Relaxed surfaces of SiAs4Se8 (F-43m)

Miller indices refer to the conventional cell with roughly a = 11.1 Å. A slab's termination, or an adsorbate's site, needn't be the most stable one. Unless it was free, the lattice is the bulk crystal's, which may come from another functional.

A (100) slab with As8Se12 beyond the crystal's formula (24 As, 44 Se and 4 Si atoms), relaxed in r2SCAN+rVV10:
72
Lattice="10.911 0 0 0 10.911 0 0 0 27.4448" pbc="T T F"
Se 4.058 1.223 6.997
Se 9.605 1.306 6.969
Se 1.223 4.058 6.997
Se 9.688 6.853 6.997
Se 1.306 9.605 6.969
Se 6.853 9.688 6.997
As 6.906 1.189 7.179
As 9.722 4.005 7.179
As 1.189 6.906 7.179
As 4.005 9.722 7.179
Si 0 0 8.397
Se 4.014 4.014 9.414
Se 6.897 6.897 9.414
As 4.219 1.52 9.512
Se 6.742 1.534 9.535
As 1.52 4.219 9.512
Se 9.377 4.169 9.535
Se 1.534 6.742 9.535
As 9.391 6.692 9.512
Se 4.169 9.377 9.535
As 6.692 9.391 9.512
Se 1.309 1.309 9.664
Se 9.602 9.602 9.664
Se 4.14 1.33 12.41
Se 9.612 1.299 12.41
Se 1.33 4.14 12.41
Se 6.764 4.147 12.419
Se 4.147 6.764 12.419
Se 9.581 6.771 12.41
Se 1.299 9.612 12.41
Se 6.771 9.581 12.41
As 1.236 1.236 12.454
As 4.165 4.165 12.521
As 6.746 6.746 12.521
As 9.675 9.675 12.454
Si 5.456 0 13.722
Si 0 5.456 13.722
As 6.746 4.165 14.924
As 4.165 6.746 14.924
As 9.675 1.236 14.991
Se 1.299 1.299 15.034
Se 6.771 1.33 15.034
Se 4.147 4.147 15.026
Se 9.581 4.14 15.034
Se 1.33 6.771 15.034
Se 6.764 6.764 15.026
Se 4.14 9.581 15.034
Se 9.612 9.612 15.034
As 1.236 9.675 14.991
Se 9.602 1.309 17.781
Se 1.309 9.602 17.781
Se 4.169 1.534 17.909
As 6.692 1.52 17.933
Se 1.534 4.169 17.909
As 9.391 4.219 17.933
As 1.52 6.692 17.933
Se 9.377 6.742 17.909
As 4.219 9.391 17.933
Se 6.742 9.377 17.909
Se 6.897 4.014 18.031
Se 4.014 6.897 18.031
Si 0 0 19.048
As 4.005 1.189 20.266
As 1.189 4.005 20.266
As 9.722 6.906 20.266
As 6.906 9.722 20.266
Se 6.853 1.223 20.448
Se 9.688 4.058 20.448
Se 1.223 6.853 20.448
Se 4.058 9.688 20.448
Se 1.306 1.306 20.476
Se 9.605 9.605 20.476

A (100) slab with As2Se2 beyond the crystal's formula (18 As, 34 Se and 4 Si atoms), relaxed in r2SCAN+rVV10:
56
Lattice="10.911 0 0 0 10.911 0 0 0 27.7625" pbc="T T F"
Se 8.995 4.567 7.262
As 6.989 5.658 7.764
Se 6.314 4.122 9.487
Se 3.753 6.661 9.506
Se 9.462 1.086 9.564
As 7.028 0.865 9.743
Se 3.826 1.405 9.727
As 9.367 4.303 9.725
Se 6.684 9.368 9.699
Se 1.092 9.636 9.65
Se 0.959 4.013 9.771
As 3.533 9.883 9.831
As 1.281 6.562 9.956
Se 9.318 6.741 9.977
Si 5.076 5.457 10.892
Si 10.65 10.807 11.142
Se 6.75 1.279 12.098
As 4.273 1.52 12.077
As 6.367 9.25 12.09
Se 3.865 9.577 12.195
As 0.836 3.75 12.309
Se 4.002 4.072 12.334
Se 1.223 6.691 12.349
Se 6.399 6.725 12.278
As 9.649 6.657 12.391
Se 1.025 1.247 12.497
Se 9.466 9.502 12.502
Se 9.406 4.074 12.604
Se 6.961 4.074 15.159
Se 4.431 1.247 15.266
Se 6.9 9.502 15.26
Se 1.453 4.072 15.428
Se 4.232 6.691 15.413
As 6.717 6.657 15.371
As 4.62 3.75 15.453
Se 9.968 6.725 15.484
Se 1.59 9.577 15.567
Se 9.616 1.279 15.665
As 1.183 1.52 15.685
As 9.999 9.25 15.673
Si 5.717 10.807 16.621
Si 0.379 5.457 16.87
As 4.175 6.562 17.807
Se 7.049 6.741 17.785
As 1.923 9.883 17.931
As 9.338 0.865 18.019
Se 1.63 1.405 18.035
Se 4.496 4.013 17.991
As 7 4.303 18.037
Se 9.683 9.368 18.063
Se 4.364 9.636 18.112
Se 6.904 1.086 18.198
Se 10.053 4.122 18.275
Se 1.703 6.661 18.256
As 9.377 5.658 19.999
Se 7.372 4.567 20.501

A (100) slab with As2Se2 beyond the crystal's formula (18 As, 34 Se and 4 Si atoms, net moment 2 μB), relaxed in r2SCAN+rVV10:
56
Lattice="10.911 0 0 0 10.911 0 0 0 27.7625" pbc="T T F"
Se 8.994 4.586 7.251
As 6.895 5.552 7.671
Se 6.332 4.114 9.525
Se 3.748 6.652 9.491
Se 9.441 1.084 9.555
Se 1.074 9.642 9.639
As 7.011 0.861 9.741
Se 3.804 1.409 9.73
Se 0.951 4.013 9.748
As 9.337 4.319 9.717
Se 6.664 9.367 9.707
As 3.512 9.89 9.835
As 1.272 6.558 9.931
Se 9.319 6.75 9.982
Si 5.067 5.466 10.895
Si 10.631 10.807 11.132
Se 6.735 1.276 12.096
As 4.258 1.532 12.077
As 6.341 9.257 12.097
Se 3.84 9.581 12.198
As 0.818 3.748 12.277
Se 4.003 4.076 12.34
Se 1.212 6.702 12.324
Se 6.376 6.735 12.291
As 9.642 6.666 12.391
Se 1.003 1.253 12.483
Se 9.451 9.505 12.498
Se 9.392 4.078 12.588
Se 6.974 4.078 15.174
Se 4.453 1.253 15.279
Se 6.916 9.505 15.265
Se 1.452 4.076 15.422
Se 4.243 6.702 15.439
As 6.725 6.666 15.372
As 4.638 3.748 15.486
Se 9.99 6.735 15.472
Se 1.615 9.581 15.564
Se 9.632 1.276 15.666
As 1.197 1.532 15.686
As 10.025 9.257 15.666
Si 5.736 10.807 16.631
Si 0.388 5.466 16.868
As 4.183 6.558 17.831
Se 7.047 6.75 17.781
As 1.944 9.89 17.927
As 9.355 0.861 18.021
Se 1.651 1.409 18.033
Se 4.505 4.013 18.014
As 7.029 4.319 18.045
Se 9.702 9.367 18.055
Se 4.381 9.642 18.123
Se 6.925 1.084 18.208
Se 10.034 4.114 18.238
Se 1.707 6.652 18.272
As 9.472 5.552 20.091
Se 7.372 4.586 20.511

A (100) slab with As8Se12 beyond the crystal's formula (24 As, 44 Se and 4 Si atoms), relaxed in r2SCAN+rVV10:
72
Lattice="10.911 0 0 0 10.911 0 0 0 27.4448" pbc="T T F"
Se 4.164 6.824 6.793
Se 1.267 4.023 6.919
Se 6.633 4.242 6.878
As 9.685 4.42 6.931
Se 9.567 6.886 6.925
Se 4.12 1.33 7.037
Se 7.001 9.722 7.005
As 1.668 7.072 7.098
Se 1.56 9.515 7.061
As 6.539 1.337 7.21
As 3.985 9.708 7.176
Si 5.369 5.472 8.222
Se 9.574 4.015 9.294
As 1.213 4.197 9.318
As 9.645 6.929 9.364
As 6.904 9.432 9.373
Se 1.391 6.7 9.533
Se 4.087 4.262 9.628
Se 6.766 6.836 9.581
Se 9.614 9.414 9.642
Se 4.169 9.536 9.636
Se 6.663 1.392 9.677
As 4.264 1.093 9.883
Se 9.577 6.767 12.344
As 9.732 9.364 12.319
Se 1.291 9.5 12.318
Se 4.178 1.22 12.436
Se 1.301 4.227 12.382
Se 6.739 4.183 12.412
Se 4.135 6.793 12.424
Se 6.79 9.506 12.385
As 1.196 1.086 12.496
Se 9.573 1.265 12.539
As 4.167 4.307 12.471
As 6.692 6.763 12.457
Si 0 5.476 13.722
Si 5.456 10.681 13.722
As 9.715 1.086 14.949
Se 1.338 1.265 14.905
Se 6.733 1.22 15.009
Se 4.172 4.183 15.033
As 6.744 4.307 14.974
As 4.219 6.763 14.987
Se 6.776 6.793 15.021
Se 9.61 4.227 15.063
Se 1.334 6.767 15.101
As 1.179 9.364 15.126
Se 4.121 9.506 15.06
Se 9.62 9.5 15.127
As 6.647 1.093 17.562
Se 4.248 1.392 17.768
Se 6.824 4.262 17.817
Se 1.297 9.414 17.803
Se 6.742 9.536 17.808
Se 9.52 6.7 17.912
Se 4.145 6.836 17.864
As 9.698 4.197 18.126
As 1.266 6.929 18.081
As 4.007 9.432 18.072
Se 1.337 4.015 18.151
Si 5.542 5.472 19.222
As 4.372 1.337 20.234
As 9.243 7.072 20.347
As 6.926 9.708 20.269
Se 6.791 1.33 20.407
Se 9.351 9.515 20.384
Se 3.91 9.722 20.44
Se 9.644 4.023 20.526
As 1.226 4.42 20.514
Se 1.344 6.886 20.52
Se 4.278 4.242 20.567
Se 6.747 6.824 20.652

A (100) slab with As16Se24 beyond the crystal's formula (24 As, 40 Se and 2 Si atoms), relaxed in r2SCAN+rVV10:
66
Lattice="10.911 0 0 0 10.911 0 0 0 27.4448" pbc="T T F"
Se 3.849 1.438 6.935
Se 6.92 10.1 6.932
Se 9.719 7.001 7.019
As 4.396 10.037 6.958
Se 1.22 4.085 7.124
Se 9.629 1.34 7.222
As 9.686 3.77 7.162
As 1.107 6.589 7.335
As 7.23 1.49 7.468
Se 3.748 9.689 9.236
As 3.743 1.282 9.431
Se 9.223 4.093 9.483
As 9.404 6.624 9.51
Se 1.288 1.436 9.668
Se 0.904 6.869 9.742
Se 3.785 4.261 9.769
Se 9.382 9.614 9.796
Se 6.843 1.324 9.892
As 1.308 3.92 9.913
As 6.95 9.834 9.965
Se 6.695 4.082 12.184
Se 1.278 9.517 12.188
As 4.204 4.094 12.271
As 9.735 9.607 12.272
Se 9.633 1.19 12.368
Se 4.101 1.311 12.355
Se 9.555 6.602 12.385
As 1.251 1.063 12.458
As 6.744 6.486 12.47
Se 4.099 6.693 12.547
Se 6.741 9.585 12.498
Se 1.345 3.936 12.552
Si 5.456 0.153 13.722
Si 0 5.367 13.722
Se 9.566 3.936 14.893
Se 6.812 6.693 14.898
Se 4.17 9.585 14.947
As 9.66 1.063 14.986
As 4.167 6.486 14.975
Se 1.278 1.19 15.077
Se 6.81 1.311 15.09
Se 1.356 6.602 15.06
As 6.707 4.094 15.174
As 1.176 9.607 15.173
Se 4.216 4.082 15.261
Se 9.633 9.517 15.257
As 9.603 3.92 17.531
As 3.961 9.834 17.48
Se 4.068 1.324 17.553
Se 1.529 9.614 17.649
Se 7.126 4.261 17.676
Se 10.007 6.869 17.703
Se 9.623 1.436 17.777
As 1.507 6.624 17.935
As 7.168 1.282 18.013
Se 1.688 4.093 17.961
Se 7.163 9.689 18.208
As 3.681 1.49 19.976
As 9.805 6.589 20.11
Se 1.282 1.34 20.223
As 1.225 3.77 20.283
Se 9.691 4.085 20.321
Se 1.192 7.001 20.426
Se 7.062 1.438 20.51
As 6.515 10.037 20.487
Se 3.991 10.1 20.513

A (111) slab (8 As, 16 Se and 2 Si atoms), relaxed in r2SCAN+rVV10 with the first 10 atoms held:
26
Lattice="7.7152 0 0 -3.8576 6.6816 0 0 0 25.5177" pbc="T T F"
Se 0 4.454 11.374
Se 1.862 1.075 11.508
Se 5.853 1.075 11.508
Se 3.858 4.531 11.508
Si 0 0 12.268
As 3.858 2.227 13.249
Se 0 0 14.549
Se 3.858 0.101 14.666
Se 2.016 3.29 14.666
Se 5.699 3.29 14.666
As 0 4.454 7.145
Se 3.858 2.227 8.413
Se 0 2.336 8.354
Se -1.834 5.513 8.354
Se 1.834 5.513 8.354
As -1.857 3.382 9.886
As 1.857 3.382 9.886
As 0 6.598 9.886
As 2.083 1.203 16.155
As 5.632 1.203 16.155
As 3.858 4.276 16.155
Se 3.858 2.227 17.67
Si 0 4.454 17.746
Se 0 2.272 17.892
Se -1.89 5.545 17.892
Se 1.89 5.545 17.892

A (100) slab (12 As, 24 Se and 3 Si atoms), relaxed in r2SCAN+rVV10 with the first 13 atoms held:
39
Lattice="7.7152 0 0 0 7.7152 0 0 0 27.4448" pbc="T T F"
Se 1.842 0 12.42
Se 5.874 0 12.42
Se 1.995 3.858 12.406
Se 5.72 3.858 12.406
As 0 1.771 12.47
As 0 5.945 12.47
Si 3.858 3.858 13.722
As 1.771 0 14.974
As 5.945 0 14.974
Se 0 1.842 15.025
Se 3.858 1.995 15.039
Se 3.858 5.72 15.039
Se 0 5.874 15.025
Se 1.845 0 6.888
Se 5.87 0 6.888
Se 2.006 3.858 6.999
Se 5.71 3.858 6.999
As 3.858 1.998 7.097
As 3.858 5.717 7.097
Si 0 0 8.21
Se 3.858 1.983 9.523
As 2.022 3.858 9.476
As 5.694 3.858 9.476
Se 3.858 5.733 9.523
Se 0 1.861 9.59
Se 0 5.854 9.59
Se 1.861 0 17.855
Se 5.854 0 17.855
Se 1.983 3.858 17.922
Se 5.733 3.858 17.922
As 3.858 2.022 17.969
As 3.858 5.694 17.969
Si 0 0 19.234
As 1.998 3.858 20.348
As 5.717 3.858 20.348
Se 3.858 2.006 20.446
Se 3.858 5.71 20.446
Se 0 1.845 20.557
Se 0 5.87 20.557
